Relaxed surfaces of NdOBr (P4/nmm)

Miller indices refer to the conventional cell with roughly a = 4.0 Å, c = 7.5 Å. A slab's termination, or an adsorbate's site, needn't be the most stable one. Unless it was free, the lattice is the bulk crystal's, which may come from another functional.

A (001) slab (4 Br, 4 Nd and 4 O atoms), relaxed in r2SCAN+rVV10:
12
Lattice="4.0534 0 0 0 4.0534 0 0 0 28.3422" pbc="T T F"
Br 3.04 3.04 7.664
Nd 1.013 1.013 9.273
O 3.04 1.013 10.447
O 1.013 3.04 10.447
Nd 3.04 3.04 11.625
Br 1.013 1.013 13.132
Br 3.04 3.04 15.21
Nd 1.013 1.013 16.718
O 3.04 1.013 17.895
O 1.013 3.04 17.895
Nd 3.04 3.04 19.07
Br 1.013 1.013 20.678

A (101) slab (10 Br, 10 Nd and 10 O atoms), relaxed in r2SCAN+rVV10:
30
Lattice="4.0534 0 0 0 8.4799 0 0 0 32.5332" pbc="T T F"
Br 3.04 0.783 7.763
O 3.04 5.937 8.265
Nd 1.013 6.994 8.749
Nd 3.04 4.011 9.506
O 1.013 5.019 10.005
Br 1.013 1.757 10.584
Br 3.04 7.409 11.27
O 3.04 4.138 11.824
Nd 1.013 5.166 12.38
Nd 3.04 2.131 13.04
O 1.013 3.177 13.613
Br 1.013 8.311 14.067
Br 3.04 5.528 14.881
O 3.04 2.19 15.385
Nd 1.013 3.225 15.951
Nd 3.04 0.173 16.582
O 1.013 1.207 17.148
Br 1.013 6.349 17.652
Br 3.04 3.565 18.466
O 3.04 0.22 18.921
Nd 1.013 1.266 19.493
Nd 3.04 6.711 20.153
O 1.013 7.739 20.709
Br 1.013 4.467 21.263
Br 3.04 1.64 21.949
O 3.04 6.858 22.528
Nd 1.013 7.866 23.028
Nd 3.04 4.883 23.784
O 1.013 5.94 24.269
Br 1.013 2.614 24.77

A (111) slab (10 Br, 10 Nd and 10 O atoms), relaxed in r2SCAN+rVV10:
30
Lattice="5.7324 0 0 2.8662 7.9808 0 0 0 28.0482" pbc="T T F"
Br 2.866 2.101 7.809
Nd 5.732 0.836 8.251
O 4.209 7.196 8.789
O 7.256 7.196 8.789
Br 5.732 3.983 8.986
Nd 2.866 5.488 9.554
Nd 5.732 7.581 10.426
Br 5.732 1.086 11.155
O 4.291 5.957 11.35
O 7.173 5.957 11.35
Br 2.866 2.943 11.62
Nd 5.732 4.344 12.235
Nd 2.866 6.507 13.128
Br 5.732 7.925 13.617
O 4.3 4.893 14.024
O 7.165 4.893 14.024
Br 5.732 1.86 14.431
Nd 2.866 3.279 14.92
Nd 5.732 5.442 15.813
Br 2.866 6.843 16.428
O 1.441 3.828 16.698
O 4.291 3.828 16.698
Br 2.866 0.718 16.893
Nd 5.732 2.204 17.622
Nd 2.866 4.298 18.494
Br 5.732 5.803 19.062
O 1.524 2.59 19.259
O 4.209 2.59 19.259
Nd 2.866 0.969 19.797
Br 2.866 7.684 20.24

A (311) slab (20 Br, 20 Nd and 20 O atoms), relaxed in r2SCAN+rVV10:
60
Lattice="8.4799 0 0 -2.6673 11.4243 0 0 0 28.1523" pbc="T T F"
Br 2.134 2.786 7.174
O 4.402 8.918 7.817
Br 1 9.19 8.204
Nd -0.467 2.367 8.326
Nd 4.656 7.077 8.759
Br -1.027 5.347 8.902
O 7.995 0.373 9.058
O 2.705 5.885 9.122
Nd 3.536 10.284 9.25
Br 5.278 2.11 9.667
Nd 2.627 3.871 9.966
O 0.561 2.679 10.231
Br -1.761 8.751 10.311
O 3.515 8.25 10.381
Nd 1.475 7.235 10.566
Nd 0.525 0.372 11.117
O 1.435 5.039 11.534
Br 4.899 5.331 11.503
O 4.368 10.729 11.564
Br 1.074 10.333 11.724
Nd -0.538 3.928 11.968
Nd 4.476 8.526 12.432
Br 2.878 2.164 12.599
O 7.949 1.721 12.74
O 2.427 7.396 12.793
Br -0.875 6.923 13.034
Nd 6.004 0.499 13.254
Nd 2.479 5.242 13.672
Br -1.771 10.322 13.888
O 0.474 4.064 14.032
O 3.401 9.784 14.12
Br 5.646 3.526 14.265
Nd 1.396 8.606 14.48
Nd 0.539 1.925 14.898
Br 4.75 6.925 15.118
O 7.073 0.703 15.412
O 1.448 6.452 15.36
Br 3.664 0.26 15.553
Nd -0.6 5.323 15.72
Nd 4.413 9.921 16.184
Br 2.801 3.516 16.428
O -0.493 3.119 16.588
Br -1.024 8.517 16.65
O 2.44 8.809 16.618
Nd 6.017 2.052 17.035
Nd 2.4 6.613 17.587
Br 5.637 5.097 17.841
O 0.36 5.598 17.771
O 3.314 11.169 17.921
Nd 1.249 9.978 18.187
Br 1.264 0.314 18.485
Nd 0.339 3.564 18.902
O 1.17 7.964 19.031
O 7.027 2.05 19.094
Br 4.902 8.501 19.251
Nd -0.781 6.772 19.393
Nd 7.009 0.057 19.827
Br 2.875 4.658 19.949
O -0.527 4.93 20.335
Br 1.741 11.062 20.978

A (213) slab (16 Br, 16 Nd and 16 O atoms), relaxed in r2SCAN+rVV10:
48
Lattice="9.0637 0 0 -1.8127 9.2224 0 0 0 26.5742" pbc="T T F"
Br 4.093 7.308 7.779
O 6.745 1.263 7.931
Nd 6.564 8.998 8.199
Br 1.229 4.983 8.416
O 0.297 1.661 8.647
Nd 7.775 3.222 8.689
Br 0.46 8.445 9.162
Nd 4.969 0.892 9.327
O 3.329 2.388 9.315
Br 6.835 6.122 9.692
O 5.919 2.941 10.037
Nd 4.047 4.408 10.023
Nd 1.481 1.949 10.576
O -0.437 3.387 10.803
Br 7.622 0.137 10.987
Br 3.117 7.224 11.296
O 2.292 3.992 11.47
Nd 0.464 5.449 11.474
Nd 6.801 3.061 12.211
O 4.985 4.554 12.186
Br 4.11 1.273 12.318
Br -0.448 8.303 12.725
O 7.695 5.096 12.909
Nd 5.885 6.567 12.959
Nd 3.179 4.122 13.615
O 1.368 5.593 13.665
Br 0.448 2.387 13.849
Br 6.767 0.194 14.257
O 4.078 6.136 14.389
Nd 2.263 7.628 14.363
Nd -0.464 5.24 15.101
O 6.772 6.698 15.104
Br 5.947 3.465 15.279
Br 3.255 1.33 15.587
O 0.437 7.303 15.771
Nd -1.481 8.74 15.998
O 3.145 7.749 16.538
Nd 5.017 6.281 16.552
Br 2.229 4.567 16.882
Nd 5.907 0.575 17.247
O 5.734 8.301 17.259
Br 8.604 2.245 17.412
Nd 1.288 7.467 17.885
O -0.297 9.028 17.928
Br 7.835 5.706 18.158
Nd 2.5 1.691 18.375
O 4.131 0.203 18.643
Br 4.971 3.381 18.796

A (211) slab (14 Br, 14 Nd and 14 O atoms), relaxed in r2SCAN+rVV10:
42
Lattice="9.0637 0 0 -3.6255 7.6658 0 0 0 27.5261" pbc="T T F"
Br 1.543 7.647 6.841
Nd 4.168 2.429 7.959
O -0.61 1.307 8.16
Br 6.639 4.203 8.28
O 2.412 1.713 8.965
Nd 7.005 0.297 9.273
Nd 0.378 2.747 9.409
Br 2.965 4.822 9.484
O 5.068 1.696 9.798
Br -3.17 6.839 10.596
O 7.707 1.971 10.775
Nd 3.131 0.879 10.979
Nd 5.963 3.371 11.261
O 1.366 2.237 11.572
Br -0.379 5.083 11.626
Br 2.271 7.26 12.225
O 4.084 2.51 12.39
Nd -0.434 1.274 12.758
Nd 2.243 3.802 13.049
O 6.802 2.678 13.326
Br 4.952 5.49 13.606
Br 2.299 0.082 13.921
O 0.449 2.894 14.2
Nd 5.008 1.77 14.477
Nd -1.379 4.298 14.769
O 3.167 3.062 15.136
Br 1.355 5.978 15.301
Br 7.63 0.489 15.9
O 5.885 3.336 15.955
Nd 1.288 2.202 16.265
Nd 4.12 4.694 16.547
O -0.456 3.602 16.751
Br -2.268 6.399 16.93
O 2.183 3.877 17.728
Br 4.286 0.751 18.042
Nd 6.872 2.825 18.117
Nd 0.246 5.276 18.253
O 4.838 3.859 18.561
Br 0.612 1.37 19.246
O -1.202 4.266 19.366
Nd 3.083 3.144 19.567
Br 2.082 5.591 20.685

A (203) slab (16 Br, 16 Nd and 16 O atoms), relaxed in r2SCAN+rVV10:
48
Lattice="4.0534 0 0 0 19.2298 0 0 0 28.0802" pbc="T T F"
O 3.04 16.439 7.941
Br 3.04 0.552 8.172
Br 1.013 11.797 8.499
Nd 3.04 14.219 8.586
Nd 1.013 17.287 8.734
Br 3.04 8.237 9.249
O 1.013 15.025 9.329
O 3.04 4.955 9.441
Nd 1.013 5.945 10.054
Nd 3.04 2.894 10.38
O 3.04 13.495 10.749
Br 1.013 0.455 11.137
O 1.013 3.796 11.059
Br 3.04 16.825 11.214
Nd 3.04 11.18 11.369
Nd 1.013 14.345 11.579
Br 1.013 8.764 12.119
O 1.013 12.075 12.12
Br 3.04 5.948 12.62
O 3.04 2.623 12.727
Nd 1.013 3.557 13.437
Nd 3.04 0.491 13.625
O 3.04 10.81 13.699
Br 3.04 14.182 13.989
Br 1.013 17.231 14.092
O 1.013 1.374 14.381
Nd 1.013 11.693 14.456
Nd 3.04 8.627 14.643
O 1.013 9.56 15.353
Br 1.013 6.235 15.46
O 3.04 0.109 15.96
Br 3.04 3.42 15.961
Nd 3.04 17.068 16.502
Nd 1.013 1.004 16.711
Br 3.04 11.729 16.943
Br 1.013 14.588 16.866
O 3.04 8.388 17.021
O 1.013 17.918 17.332
Nd 1.013 9.29 17.701
Nd 3.04 6.239 18.026
O 1.013 7.229 18.639
Br 1.013 3.947 18.831
O 3.04 16.389 18.751
Nd 3.04 14.126 19.346
Nd 1.013 17.194 19.494
Br 3.04 0.387 19.581
Br 1.013 11.632 19.908
O 1.013 14.975 20.14
